Relaxed structures: Pnnm Bi2O2S(021) on P-3m1 CaMg2Sb2(0001)

2 cells of Bi2O2S(021) on 6 of CaMg2Sb2(0001), with [100] along [1-100]; the film is strained by +4.1% and −1.6% in the plane and −0.6% along its normal. The learned potential PET-MAD placed the film on the substrate, for up to three pairs of terminations. DFT then relaxed up to 6 Å on each side of the interface, with the rest of the substrate held and the rest of the film rigid, and the same atoms of each slab alone.

The strained slab of Pnnm Bi2O2S(021) alone (56 Bi, 56 O and 28 S atoms), relaxed in r2SCAN+rVV10:
140
Lattice="0 8.0572 0 -13.9554 0 0 0 0 35.84" pbc="T T F"
Bi -2.897 0.995 6.894
Bi -2.802 5.059 6.915
O -1.493 3.396 7.262
O -1.637 7.339 7.312
S -4.839 7.384 7.448
S -4.761 3.326 7.525
O -8.444 2.768 7.635
O -8.43 6.816 7.642
Bi -7.385 0.446 8.299
Bi -7.393 4.445 8.288
Bi -10.485 2.752 8.516
Bi -10.445 6.774 8.506
O -2.452 1.28 8.972
O -2.443 5.33 9.004
O -9.585 0.774 9.102
S -13.042 1.201 9.121
O -9.544 4.805 9.097
S -12.951 5.131 9.164
Bi -1.04 3.338 9.319
Bi -1.258 7.396 9.411
Bi -4.411 1.477 10.106
Bi -4.396 5.442 10.111
O -10.396 2.811 10.681
S -6.92 3.302 10.655
O -10.388 6.827 10.677
S -6.911 7.348 10.666
O -3.433 7.39 10.716
O -3.507 3.382 10.761
Bi -9.484 0.653 11.417
Bi -9.485 4.69 11.42
Bi -12.678 2.531 11.688
Bi -12.695 6.546 11.678
O -11.507 0.788 12.314
O -11.504 4.821 12.324
S -0.928 1.048 12.401
O -4.416 1.343 12.366
S -0.923 5.085 12.409
O -4.414 5.386 12.37
Bi -3.398 3.497 12.988
Bi -3.398 7.526 12.988
Bi -6.529 1.482 13.248
Bi -6.529 5.51 13.248
O -12.423 2.785 13.949
S -8.974 3.041 13.919
O -5.509 3.337 13.902
O -12.423 6.813 13.949
S -8.974 7.069 13.919
O -5.509 7.365 13.902
Bi -11.406 0.637 14.606
Bi -11.406 4.665 14.606
Bi -0.582 2.65 14.869
Bi -0.582 6.679 14.869
O -13.513 0.778 15.516
S -3.001 1.032 15.529
O -6.461 1.319 15.542
O -13.513 4.807 15.516
S -3.001 5.06 15.529
O -6.461 5.347 15.542
Bi -5.441 3.497 16.195
Bi -5.441 7.526 16.195
Bi -8.572 1.482 16.455
Bi -8.572 5.51 16.455
S -11.017 3.041 17.126
O -7.552 3.337 17.11
S -11.017 7.069 17.126
O -7.552 7.365 17.11
O -0.511 2.785 17.156
O -0.511 6.813 17.156
Bi -13.45 0.637 17.814
Bi -13.45 4.665 17.814
Bi -2.626 2.65 18.076
Bi -2.626 6.679 18.076
O -1.601 0.778 18.724
S -5.044 1.032 18.737
O -8.505 1.319 18.75
O -1.601 4.807 18.724
S -5.044 5.06 18.737
O -8.505 5.347 18.75
Bi -7.484 3.497 19.403
Bi -7.484 7.526 19.403
Bi -10.615 1.482 19.663
Bi -10.615 5.51 19.663
S -13.06 3.041 20.334
O -9.595 3.337 20.317
S -13.06 7.069 20.334
O -9.595 7.365 20.317
O -2.554 2.785 20.364
O -2.554 6.813 20.364
Bi -1.537 0.637 21.021
Bi -1.537 4.665 21.021
Bi -4.669 2.65 21.284
Bi -4.669 6.679 21.284
O -3.644 0.778 21.931
S -7.088 1.032 21.945
O -3.644 4.807 21.931
S -7.088 5.06 21.945
O -10.548 1.319 21.957
O -10.548 5.347 21.957
Bi -9.527 3.497 22.61
Bi -9.527 7.526 22.61
Bi -12.658 1.482 22.87
Bi -12.658 5.51 22.87
S -1.148 3.041 23.541
O -11.638 3.337 23.525
S -1.148 7.069 23.541
O -11.638 7.365 23.525
O -4.597 2.785 23.572
O -4.597 6.813 23.572
Bi -3.414 0.473 24.259
Bi -3.414 4.502 24.259
Bi -6.614 2.626 24.455
Bi -6.614 6.655 24.455
O -12.635 1.347 25.147
O -12.635 5.375 25.147
O -5.698 0.731 25.177
S -9.173 1.21 25.219
O -5.698 4.76 25.177
S -9.173 5.239 25.219
Bi -11.614 3.557 25.806
Bi -11.614 7.586 25.806
Bi -0.87 1.512 26.372
Bi -0.87 5.54 26.372
S -3.237 2.964 26.639
S -3.237 6.993 26.639
O -6.542 2.721 26.778
O -13.674 3.354 26.839
O -6.542 6.75 26.778
O -13.674 7.382 26.839
Bi -5.549 0.681 27.355
Bi -5.549 4.709 27.355
Bi -8.624 2.387 27.601
Bi -8.624 6.416 27.601
O -7.605 0.673 28.232
O -7.605 4.701 28.232
S -11.314 1.108 28.317
S -11.314 5.137 28.317
O -0.605 1.343 28.507
O -0.605 5.372 28.507
Bi -13.359 3.66 28.948
Bi -13.359 7.688 28.948
